Crystal record: MgZnGeSe2S2 (C2)

MgZnGeSe2S2 was modelled from CdZnGeS4 (I-4; itself a constructed crystal) by replacing Cd by Mg, then replacing 50% of the S by Se in an ordered pattern.

Our DFT code relaxed the cell in PBEsol, with our DFT code's soft PAW datasets, plane waves to 420 eV, Gaussian smearing of 0.02 eV. That geometry also served for G0W0@HSE06 (VASP). A copy was also relaxed with the machine-learned potential SevenNet-l3i5.

Computing times, on virtual CPUs of a shared AMD EPYC server
Method | k-points | One run
PBEsol (our DFT code) | 7×7×7 | 1.8 min on 1 CPU
MN12-L (VASP) | 7×7×7 | not given
r2SCAN (our DFT code) | 7×7×7 | 60 s on 1 CPU
HSE06 (our DFT code) | 4×4×4 | 68 s on 2 CPUs
DD-PBE0 (VASP) | 4×4×4 | not given
G0W0@HSE06 (VASP) | 3×3×3 | not given
evGW0@PBEsol (VASP) | 3×3×3 | not given
SevenNet-l3i5 | n/a | under 1 s on 1 CPU
One run is the wall time to compute the 7-atom cell from scratch, at fixed geometry with those k-points, plus any analysis of its bands, orbitals and charges, which differs between methods. One run of DD-PBE0 (VASP) leaves out the run for its permittivity.

The G0W0@HSE06 gap is rough, as its basis and k-mesh aren't fully converged. The formation energy's elemental references include the S8 molecule.

The crystal is monoclinic (C2). Its primitive cell in fractional coordinates:
a, b, c = 6.519, 6.519, 6.553 Å; α, β, γ = 129.33°, 130.95°, 72.79°
S 0.4136 0.8684 0.0137
S 0.8547 0.3999 0.9863
Se 0.1026 0.147 0.5257
Se 0.6213 0.5768 0.4743
Zn 0.2463 0.7463 0.5
Ge 0.5014 0.5014 0
Mg 0.0102 0.0102 0

At 0 K, PBEsol finds no imaginary vibration at the zone centre. Its PBEsol energy of mixing from MgZnGeS4 and MgZnGeSe4 in the I-4 structure is +5 meV/atom.

Property | Method and value
Band gap (eV) | PBEsol gives 1.68, G0W0@HSE06 gives 3.44
Formation energy (eV/atom) | PBEsol gives −0.696, SevenNet-l3i5 gives −0.696
Volume per atom (Å³) | PBEsol gives 22.75, SevenNet-l3i5 gives 24.12
Mean static permittivity | PBEsol gives 9.6
Bulk modulus (GPa) | PBEsol gives 39, SevenNet-l3i5 gives 35
Harmonic-mean electron mass (m_e) | PBEsol gives 0.214

In PBEsol the gap is direct; the valence edge is mainly Se p and S p; the conduction edge is mainly Mg s, Ge s and Se p. The self-consistent evGW0@PBEsol in the program VASP gives a band gap of 3.11 eV.